Relaxed structures: AgTl2VCl6

The outermost plane of Cl on both faces of a (10-10) film of AgTl2VCl6 was replaced by F, Br or I. The film has 20 atoms in its cell. They relaxed, at the in-plane lattice that an earlier step gave it.

A (10-10) film of AgTl2VCl6, about 12 Å thick (on the ordered crystal's own axes), spin-polarized, relaxed in PBEsol:
20
Lattice="6.8756 0 0 0 6.4629 0 0 0 22.9243" pbc="T T F"
Cl 3.438 4.861 6.571
Tl 0 4.631 6.983
Cl 1.728 2.13 7.491
Cl 5.148 2.13 7.491
Ag 3.438 0.238 8.339
V 3.438 3.446 8.448
Cl 1.774 4.789 9.506
Cl 5.101 4.789 9.506
Cl 3.438 2.001 10.333
Tl 0 2.262 10.373
Tl 3.438 4.201 12.551
Cl 0 4.462 12.592
Cl 1.663 1.674 13.419
Cl 5.212 1.674 13.419
V 0 3.017 14.476
Ag 0 6.225 14.585
Cl 1.71 4.333 15.434
Cl 5.165 4.333 15.434
Tl 3.438 1.832 15.941
Cl 0 1.602 16.353

A (10-10) film of AgTl2VCl6, about 12 Å thick (on the ordered crystal's own axes), spin-polarized, relaxed in r2SCAN:
20
Lattice="6.8756 0 0 0 6.4629 0 0 0 22.9243" pbc="T T F"
Cl 3.438 4.847 6.447
Tl 0 4.72 6.842
Cl 1.708 2.113 7.416
Cl 5.168 2.113 7.416
Ag 3.438 0.22 8.299
V 3.438 3.44 8.367
Cl 1.753 4.801 9.447
Cl 5.123 4.801 9.447
Cl 3.438 2.011 10.318
Tl 0 2.142 10.395
Tl 3.438 4.321 12.529
Cl 0 4.452 12.606
Cl 1.685 1.662 13.477
Cl 5.191 1.662 13.477
V 0 3.023 14.557
Ag 0 6.243 14.625
Cl 1.73 4.35 15.509
Cl 5.146 4.35 15.509
Tl 3.438 1.743 16.082
Cl 0 1.616 16.477

A (10-10) film of AgTl2VCl6, about 12 Å thick (on the ordered crystal's own axes), with F for the outermost Cl, spin-polarized, relaxed in PBEsol:
20
Lattice="6.8756 0 0 0 6.4629 0 0 0 22.7831" pbc="T T F"
Tl 0 4.197 6.815
F 3.438 4.226 6.822
Cl 1.733 1.784 7.488
Cl 5.143 1.784 7.488
V 3.438 3.212 8.329
Ag 3.438 0.037 8.533
Cl 1.753 4.642 9.279
Cl 5.122 4.642 9.279
Cl 3.438 1.968 10.394
Tl 0 2.148 10.354
Tl 3.438 4.315 12.43
Cl 0 4.495 12.389
Cl 1.685 1.821 13.504
Cl 5.191 1.821 13.504
Ag 0 6.426 14.25
V 0 3.251 14.454
Cl 1.705 4.679 15.295
Cl 5.171 4.679 15.295
F 0 2.237 15.961
Tl 3.438 2.266 15.968

A (10-10) film of AgTl2VCl6, about 12 Å thick (on the ordered crystal's own axes), with F for the outermost Cl, spin-polarized, relaxed in r2SCAN:
20
Lattice="6.8756 0 0 0 6.4629 0 0 0 22.7831" pbc="T T F"
F 3.438 4.515 6.837
Tl 0 4.553 6.801
Cl 1.726 2.018 7.343
Cl 5.149 2.018 7.343
Ag 3.438 0.172 8.248
V 3.438 3.404 8.307
Cl 1.744 4.809 9.327
Cl 5.132 4.809 9.327
Cl 3.438 2.034 10.307
Tl 0 2.093 10.331
Cl 0 4.429 12.476
Tl 3.438 4.37 12.452
Cl 1.694 1.653 13.456
Cl 5.182 1.653 13.456
V 0 3.059 14.476
Ag 0 6.29 14.536
Cl 1.711 4.445 15.44
Cl 5.164 4.445 15.44
F 0 1.948 15.946
Tl 3.438 1.91 15.982

A (10-10) film of AgTl2VCl6, about 12 Å thick (on the ordered crystal's own axes), with Br for the outermost Cl, spin-polarized, relaxed in PBEsol:
20
Lattice="6.8756 0 0 0 6.4629 0 0 0 22.7831" pbc="T T F"
Br 3.438 4.931 6.323
Tl 0 4.669 6.892
Cl 1.722 2.146 7.423
Cl 5.154 2.146 7.423
Ag 3.438 0.243 8.28
V 3.438 3.446 8.375
Cl 1.779 4.792 9.433
Cl 5.097 4.792 9.433
Cl 3.438 2 10.261
Tl 0 2.269 10.298
Tl 3.438 4.194 12.485
Cl 0 4.463 12.522
Cl 1.659 1.671 13.35
Cl 5.217 1.671 13.35
V 0 3.017 14.408
Ag 0 6.22 14.503
Cl 1.716 4.316 15.36
Cl 5.16 4.316 15.36
Tl 3.438 1.794 15.891
Br 0 1.532 16.46

A (10-10) film of AgTl2VCl6, about 12 Å thick (on the ordered crystal's own axes), with Br for the outermost Cl, spin-polarized, relaxed in r2SCAN:
20
Lattice="6.8756 0 0 0 6.4629 0 0 0 22.7831" pbc="T T F"
Br 3.438 4.911 6.183
Tl 0 4.759 6.75
Cl 1.706 2.118 7.346
Cl 5.17 2.118 7.346
Ag 3.438 0.206 8.22
V 3.438 3.418 8.291
Cl 1.764 4.782 9.376
Cl 5.111 4.782 9.376
Cl 3.438 1.976 10.243
Tl 0 2.155 10.353
Tl 3.438 4.308 12.43
Cl 0 4.486 12.54
Cl 1.674 1.681 13.407
Cl 5.202 1.681 13.407
V 0 3.044 14.492
Ag 0 6.257 14.563
Cl 1.732 4.345 15.437
Cl 5.144 4.345 15.437
Tl 3.438 1.704 16.033
Br 0 1.552 16.601

A (10-10) film of AgTl2VCl6, about 12 Å thick (on the ordered crystal's own axes), with I for the outermost Cl, spin-polarized, relaxed in PBEsol:
20
Lattice="6.8756 0 0 0 6.4629 0 0 0 22.7831" pbc="T T F"
I 3.438 5.011 6.074
Tl 0 4.714 6.896
Cl 1.715 2.158 7.431
Cl 5.161 2.158 7.431
Ag 3.438 0.225 8.251
V 3.438 3.436 8.372
Cl 1.789 4.786 9.444
Cl 5.087 4.786 9.444
Cl 3.438 1.974 10.25
Tl 0 2.275 10.324
Tl 3.438 4.188 12.459
Cl 0 4.488 12.533
Cl 1.649 1.677 13.339
Cl 5.227 1.677 13.339
V 0 3.026 14.411
Ag 0 6.238 14.532
Cl 1.723 4.305 15.352
Cl 5.153 4.305 15.352
Tl 3.438 1.749 15.888
I 0 1.452 16.709

A (10-10) film of AgTl2VCl6, about 12 Å thick (on the ordered crystal's own axes), with I for the outermost Cl, spin-polarized, relaxed in r2SCAN:
20
Lattice="6.8756 0 0 0 6.4629 0 0 0 22.7831" pbc="T T F"
I 3.438 5.003 5.889
Tl 0 4.853 6.764
Cl 1.701 2.147 7.347
Cl 5.174 2.147 7.347
Ag 3.438 0.193 8.141
V 3.438 3.409 8.289
Cl 1.784 4.784 9.385
Cl 5.092 4.784 9.385
Cl 3.438 1.945 10.23
Tl 0 2.169 10.393
Tl 3.438 4.294 12.39
Cl 0 4.518 12.553
Cl 1.654 1.679 13.398
Cl 5.222 1.679 13.398
V 0 3.054 14.494
Ag 0 6.27 14.642
Cl 1.736 4.316 15.436
Cl 5.139 4.316 15.436
Tl 3.438 1.61 16.019
I 0 1.46 16.894
